Relaxed structures: amorphous SiO2/HfO2 with an oxide layer of 75% Cs and 25% Mo

Each slab has the added oxide between SiO2 below and HfO2 above. Learned potentials melted, quenched and relaxed it. DFT then relaxed only its middle, for up to 12 steps.

A slab (Cs6Hf24Mo2O105Si24), relaxed in r2SCAN:
161
Lattice="10.5 0 0 0 10.5 0 0 0 31" pbc="T T F"
O 8.124 0.929 5.452
O 7.974 6.078 5.596
O 0.269 1.223 5.724
O 9.106 3.44 5.653
O 7.489 8.835 5.669
O 5.513 0.102 5.766
Si 9.298 1.867 6.09
Si 7.098 10.354 6.114
O 2.879 0.58 6.264
Si 7.268 7.373 6.35
O 4.642 2.486 6.357
Si 8.251 4.642 6.375
O 5.643 7.14 6.389
O 1.047 9.253 6.529
Si 1.318 0.357 6.645
Si 4.408 0.924 6.649
O 6.774 4.021 6.575
O 4.247 4.987 6.612
O 2.831 7.26 6.708
Si 5.257 3.793 7.043
Si 4.265 6.544 7.032
Si 1.547 7.996 7.435
O 7.22 0.104 7.726
O 9.171 1.807 7.71
O 0.276 7.023 7.718
O 9.016 5.047 7.764
O 8.074 7.434 7.783
O 4.71 0.629 8.239
O 1.049 0.831 8.182
Si 9.333 6.546 8.338
O 5.75 8.758 8.542
O 5.366 3.629 8.656
O 4.401 6.579 8.654
O 2.059 8.61 8.843
Si 6.03 10.327 8.78
Si 10.263 1.562 8.863
O 2.837 3.448 9.216
O 0.243 2.975 9.498
Si 5.323 7.527 9.538
Si 4.339 3.685 9.89
O 9.5 0.754 9.993
O 9.285 6.467 9.953
O 6.68 6.775 10.025
O 8.271 8.85 10.121
O 6.363 0.192 10.312
Si 1.63 3.183 10.313
Si 1.683 8.646 10.441
Si 8.075 7.322 10.619
O 4.555 4.992 10.83
Si 9.304 9.905 10.81
O 4.698 2.48 10.914
O 1.668 7.104 10.904
O 4.437 7.631 10.898
O 0.172 9.113 10.859
O 1.829 1.847 11.2
O 2.59 9.777 11.155
O 1.512 4.478 11.259
Si 4.439 6.268 11.831
Si 6.814 10.422 11.861
Si 1.569 5.939 12.042
O 8.438 10.385 12.106
Si 2.196 0.543 12.164
O 8.073 7.198 12.225
Cs 8.931 3.958 12.323
Si 4.844 1.982 12.43
O 6.194 9.043 12.41
O 6.275 1.227 12.655
O 3.096 6.064 12.704
O 3.675 0.956 12.81
O 5.659 6.474 12.877
O 0.467 5.96 13.144
Si 6.768 7.669 13.163
O 1.193 0.203 13.305
O 4.884 3.218 13.498
O 7.079 7.938 14.657
Cs 10.207 8.337 14.743
Cs 2.072 3.99 14.92
Cs 4 9.247 15.043
O 7.509 3.411 15.064
Mo 5.805 3.074 15.18
O 5.598 1.463 15.788
O 5.093 4.187 16.284
O 2.089 6.992 16.617
Cs 8.412 0.906 16.841
O 10.235 5.693 17.03
Cs 7.357 6.364 16.97
Mo 1.227 6.07 17.806
O 9.32 8.854 17.764
O 2.159 4.51 17.905
O 1.209 7.349 19.231
O 0.468 2.481 19.594
O 4.103 2.541 19.599
O 7.601 2.527 19.6
O 7.345 7.759 19.603
Hf 9.105 9.025 19.596
O 7.419 10.29 19.616
O 0.437 5.003 19.698
O 7.569 4.995 19.712
O 4.11 7.766 19.655
O 4.034 10.24 19.695
O 4.161 4.993 19.753
O 0.617 10.016 19.752
Hf 2.364 3.703 19.896
Hf 5.822 3.711 20.079
Hf 9.303 3.677 20.116
Hf 5.763 8.948 20.133
Hf 2.391 8.967 20.07
O 9.446 7.466 20.976
Hf 0.526 1.05 21.136
Hf 7.579 1.109 21.178
Hf 4.041 1.16 21.16
Hf 0.608 6.356 21.193
Hf 4.082 6.375 21.195
Hf 7.591 6.406 21.151
O 2.282 2.228 21.334
O 5.819 2.273 21.461
O 9.306 2.283 21.52
O 2.298 7.551 21.51
O 2.31 4.969 21.565
O 5.808 7.519 21.557
O 9.25 10.285 21.571
O 5.852 4.998 21.658
O 9.314 5.017 21.682
O 2.341 10.25 21.661
O 5.807 10.263 21.667
O 0.562 0.898 23.314
O 4.062 0.905 23.31
O 7.562 0.905 23.312
O 0.566 6.148 23.318
O 4.062 6.156 23.315
O 7.561 6.157 23.318
O 0.564 3.622 23.508
O 4.063 3.63 23.511
O 7.566 3.631 23.506
O 0.562 8.872 23.499
O 4.063 8.879 23.513
O 7.562 8.879 23.511
Hf 2.312 4.744 23.8
Hf 5.814 4.748 23.796
Hf 9.316 4.746 23.799
Hf 2.311 9.992 23.792
Hf 5.812 9.996 23.798
Hf 9.313 9.994 23.793
Hf 0.562 2.154 24.899
Hf 4.061 2.157 24.896
Hf 7.563 2.161 24.895
Hf 0.563 7.409 24.897
Hf 4.062 7.407 24.902
Hf 7.562 7.411 24.902
O 2.311 0.862 25.264
O 5.809 0.867 25.267
O 9.311 0.864 25.266
O 2.31 3.304 25.328
O 5.815 3.308 25.32
O 9.313 3.307 25.325
O 2.315 6.115 25.272
O 5.811 6.117 25.27
O 9.313 6.117 25.271
O 2.307 8.557 25.323
O 5.813 8.559 25.33
O 9.316 8.559 25.322

A slab (Cs6Hf24Mo2O105Si24), relaxed in r2SCAN:
161
Lattice="10.5 0 0 0 10.5 0 0 0 31" pbc="T T F"
O 7.371 4.934 5.507
O 4.651 5.591 5.479
O 9.384 2.866 5.749
O 2.756 3.813 5.715
O 6.246 7.569 5.694
O 1.428 1.684 5.754
O 9.777 0.232 6.019
Si 6.162 5.963 5.996
O 4.251 1.66 6.181
Si 10.389 1.69 6.323
Si 8.045 3.649 6.335
Si 3.29 5.213 6.298
O 2.093 6.323 6.31
O 6.211 10.37 6.32
Si 2.782 2.344 6.403
O 6.855 2.518 6.359
O 8.3 8.687 6.467
Si 6.706 8.83 6.64
O 0.492 8.458 6.657
Si 5.757 1.38 6.794
Si 9.676 9.382 6.902
Si 1.117 7.121 7.349
O 6.214 5.723 7.602
O 8.59 4.231 7.775
O 3.717 4.89 7.828
O 10.267 6.33 7.835
O 2.463 10.151 7.842
O 10.495 1.789 7.954
O 2.528 2.356 8.022
O 6.161 8.542 8.137
O 5.701 1.542 8.407
O 9.468 9.701 8.473
O 0.676 4.146 8.639
Si 9.78 4.975 8.601
Si 5.046 5.304 8.633
O 2.06 7.514 8.62
Si 1.121 2.605 8.796
Si 2.426 9.126 8.976
O 5.416 4.004 9.54
Si 5.372 8.232 9.528
O 5.022 6.61 9.642
Si 5.843 2.455 9.704
O 3.918 8.92 9.767
O 7.443 2.391 9.933
Si 10.083 9.836 9.946
O 1.136 9.41 10.107
O 9.32 5.083 10.179
O 1.398 2.21 10.309
O 9.707 0.876 10.374
O 6.382 8.698 10.781
Si 8.426 1.636 10.936
O 9.078 8.945 10.913
O 5.1 1.846 11.037
Si 9.619 4.364 11.59
Si 7.649 9.342 11.581
O 7.569 0.491 11.726
Si 1.439 2.664 11.835
O 8.897 2.931 11.846
O 0.697 4.137 11.92
Cs 2.681 7.26 12.014
O 3.216 0.107 12.174
Si 4.024 1.541 12.195
O 2.998 2.821 12.258
O 0.691 1.561 12.703
O 9.053 5.397 12.751
O 7.722 8.893 13.156
O 4.52 1.237 13.764
O 10.171 9.871 13.808
Si 3.424 10.394 13.845
Si 0.49 0.806 14.135
Cs 7.4 2.327 14.393
O 3.859 9.011 14.413
Si 8.781 9.238 14.354
Mo 9.513 5.955 14.457
O 2.025 0.385 14.593
O 0.683 5.753 14.716
O 9.175 7.697 14.88
O 10.169 1.662 15.136
O 8.683 4.983 15.581
O 8.154 9.994 15.607
Cs 1.584 8.319 16.567
Cs 0.72 3.49 16.86
Cs 5.369 7.041 17.048
O 7.998 1.839 17.107
Cs 4.561 1.929 17.122
Mo 8.277 0.195 17.498
O 3.27 4.454 17.801
O 9.952 10.046 17.796
O 6.718 9.875 17.86
O 8.331 0.62 19.485
O 5.14 3.272 19.621
O 4.821 8.533 19.629
O 1.51 8.555 19.591
O 1.511 0.532 19.735
O 4.833 0.526 19.747
O 1.257 3.302 19.656
O 8.448 3.329 19.7
Hf 3.181 4.51 19.683
O 1.313 5.788 19.681
O 5.061 5.788 19.691
O 8.424 5.812 19.745
O 8.41 8.648 19.734
Hf 6.576 9.694 20.025
Hf 10.258 9.708 19.957
Hf 6.718 4.479 20.17
Hf 10.153 4.5 20.191
Hf 3.164 9.752 20.197
Hf 1.435 1.948 21.189
Hf 8.427 1.897 21.2
Hf 4.933 1.95 21.199
O 3.193 3.005 21.23
Hf 1.461 7.112 21.19
Hf 4.877 7.101 21.212
Hf 8.424 7.206 21.21
O 6.613 8.256 21.441
O 10.233 8.267 21.393
O 6.725 0.501 21.61
O 10.099 0.496 21.559
O 6.718 3.04 21.584
O 10.148 3.037 21.588
O 3.178 5.79 21.593
O 3.159 8.31 21.564
O 3.169 0.538 21.739
O 6.676 5.768 21.719
O 10.176 5.785 21.723
O 4.919 1.668 23.347
O 8.428 1.671 23.345
O 1.425 6.918 23.349
O 4.922 6.919 23.349
O 8.426 6.922 23.347
O 1.425 1.67 23.353
O 1.423 4.396 23.543
O 4.92 4.397 23.538
O 8.422 4.399 23.54
O 1.425 9.645 23.541
O 4.921 9.647 23.545
O 8.425 9.651 23.541
Hf 3.173 0.266 23.838
Hf 6.673 0.265 23.832
Hf 10.176 0.267 23.834
Hf 3.171 5.517 23.834
Hf 6.672 5.516 23.832
Hf 10.172 5.516 23.832
Hf 1.422 2.932 24.934
Hf 4.921 2.931 24.928
Hf 8.422 2.93 24.927
Hf 1.423 8.181 24.932
Hf 4.923 8.18 24.933
Hf 8.424 8.183 24.929
O 3.174 1.642 25.307
O 6.674 1.641 25.298
O 10.173 1.641 25.304
O 3.172 6.891 25.304
O 6.674 6.892 25.301
O 10.173 6.893 25.301
O 3.173 4.083 25.36
O 6.67 4.081 25.354
O 10.17 4.082 25.358
O 3.171 9.332 25.365
O 6.673 9.332 25.358
O 10.173 9.334 25.359

A slab (Cs6Hf24Mo2O105Si24), relaxed in r2SCAN:
161
Lattice="10.5 0 0 0 10.5 0 0 0 31" pbc="T T F"
O 0.847 8.879 5.333
O 0.932 1.259 5.548
O 0.265 6.257 5.66
O 2.784 7.264 5.675
Si 1.23 7.497 6.103
Si 0.783 10.255 6.184
O 1.045 3.868 6.253
O 8.918 4.305 6.322
O 5.348 8.243 6.285
O 4.71 5.647 6.413
Si 4.135 7.156 6.532
Si 10.377 4.962 6.567
Si 1.398 2.364 6.677
O 9.794 10.191 6.78
O 8.168 1.87 6.903
O 2.973 2.084 6.979
O 4.761 0.127 7.069
O 6.418 3.913 7.1
O 2.071 10.156 7.202
Si 7.937 3.423 7.277
O 7.31 9.97 7.285
Si 5.804 9.42 7.353
Si 8.584 0.428 7.527
Si 3.33 0.616 7.609
Si 5.347 4.935 7.728
O 1.03 7.616 7.732
O 0.608 2.029 8.058
O 10.328 5.417 8.129
O 3.703 7.353 8.091
O 4.253 4.157 8.638
O 5.888 6.121 8.751
O 8.192 3.64 8.85
Si 0.256 6.779 8.898
O 5.713 8.797 8.857
O 9.165 0.664 9.049
Si 4.938 7.411 9.147
O 3.46 0.611 9.216
O 9.624 7.896 9.291
Si 10.482 1.527 9.462
O 2.549 2.896 10.216
Si 3.977 3.691 10.154
O 1.036 6.301 10.222
O 1.096 0.725 10.365
Si 2.628 1.276 10.427
O 10.068 2.776 10.388
Si 8.526 3.305 10.416
O 5.084 2.573 10.553
O 4.375 7.391 10.647
Si 9.23 8.308 10.807
O 8.362 9.609 11.133
O 3.902 4.887 11.231
O 7.699 2.214 11.271
O 8.423 4.63 11.28
O 8.314 7.101 11.29
O 5.865 0.035 11.427
Si 5.081 1.425 11.728
O 0.167 8.284 11.653
O 3.461 1.024 11.812
Si 0.896 6.809 11.769
Si 3.942 6.392 11.852
Si 7.133 9.851 12.205
Si 8.64 5.865 12.256
O 2.402 6.751 12.345
O 10.279 5.921 12.59
Si 7.471 2.083 12.931
O 5.784 2.112 13.015
O 5.008 6.489 13.031
O 6.69 8.523 12.982
O 7.744 0.457 13.232
Cs 1.104 3.388 13.476
O 7.615 6.05 13.473
Si 6.351 7.117 13.798
O 8.325 2.994 13.855
Cs 0.46 10.139 13.993
O 2.538 8.255 15.111
O 1.543 5.543 15.314
O 6.165 7.254 15.336
O 3.101 1.909 15.575
O 10.323 7.827 15.621
Mo 1.426 7.182 15.952
O 0.367 1.859 16.089
Cs 8.693 5.364 16.31
Cs 7.956 1.356 16.437
Cs 4.56 4.96 16.734
Cs 4.611 9.304 16.841
Mo 1.937 1.893 16.861
O 1.819 7.163 17.72
O 2.224 0.412 17.843
O 2.174 3.382 17.843
O 7.04 3.603 17.75
O 8.374 1.643 19.514
O 5.802 1.744 19.617
Hf 7.079 3.662 19.615
O 0.439 5.401 19.599
O 2.972 5.42 19.6
O 5.734 5.47 19.618
O 8.231 5.539 19.557
O 2.995 8.829 19.578
O 0.465 8.866 19.613
O 5.763 8.878 19.64
O 8.232 8.872 19.632
O 0.778 1.874 19.674
Hf 1.677 3.814 19.842
Hf 1.708 10.446 19.837
Hf 1.817 7.127 19.857
Hf 7.149 0.098 20.101
Hf 7.071 7.144 20.075
O 3.323 0.332 20.999
O 3.304 3.392 20.957
Hf 9.714 1.867 21.085
O 8.595 3.585 21.143
Hf 4.402 5.352 21.091
Hf 9.602 5.382 21.127
Hf 4.378 8.878 21.099
Hf 4.62 1.9 21.206
Hf 9.661 8.845 21.171
O 3.291 7.128 21.356
O 8.546 0.12 21.524
O 8.487 7.137 21.507
O 0.568 0.071 21.576
O 0.566 3.674 21.59
O 5.787 3.651 21.575
O 0.542 7.133 21.563
O 5.775 7.135 21.621
O 5.81 0.091 21.654
O 4.644 1.881 23.269
O 9.892 1.879 23.265
O 4.639 5.373 23.271
O 9.889 5.373 23.273
O 4.643 8.872 23.272
O 9.891 8.87 23.271
O 1.917 1.876 23.466
O 7.168 1.874 23.461
O 1.915 5.375 23.474
O 7.166 5.373 23.468
O 1.917 8.872 23.469
O 7.167 8.873 23.466
Hf 0.805 0.124 23.753
Hf 6.055 0.124 23.755
Hf 0.802 3.624 23.758
Hf 6.051 3.623 23.754
Hf 0.802 7.124 23.761
Hf 6.052 7.122 23.755
Hf 8.639 1.875 24.85
Hf 3.389 1.875 24.853
Hf 3.388 5.373 24.858
Hf 8.637 5.372 24.856
Hf 3.388 8.872 24.856
Hf 8.637 8.872 24.854
O 4.682 0.126 25.225
O 9.931 0.127 25.22
O 4.68 3.623 25.227
O 9.931 3.623 25.23
O 4.679 7.123 25.226
O 9.929 7.124 25.231
O 2.242 0.125 25.279
O 7.492 0.126 25.279
O 2.24 3.622 25.285
O 7.49 3.623 25.279
O 2.239 7.126 25.289
O 7.489 7.124 25.282
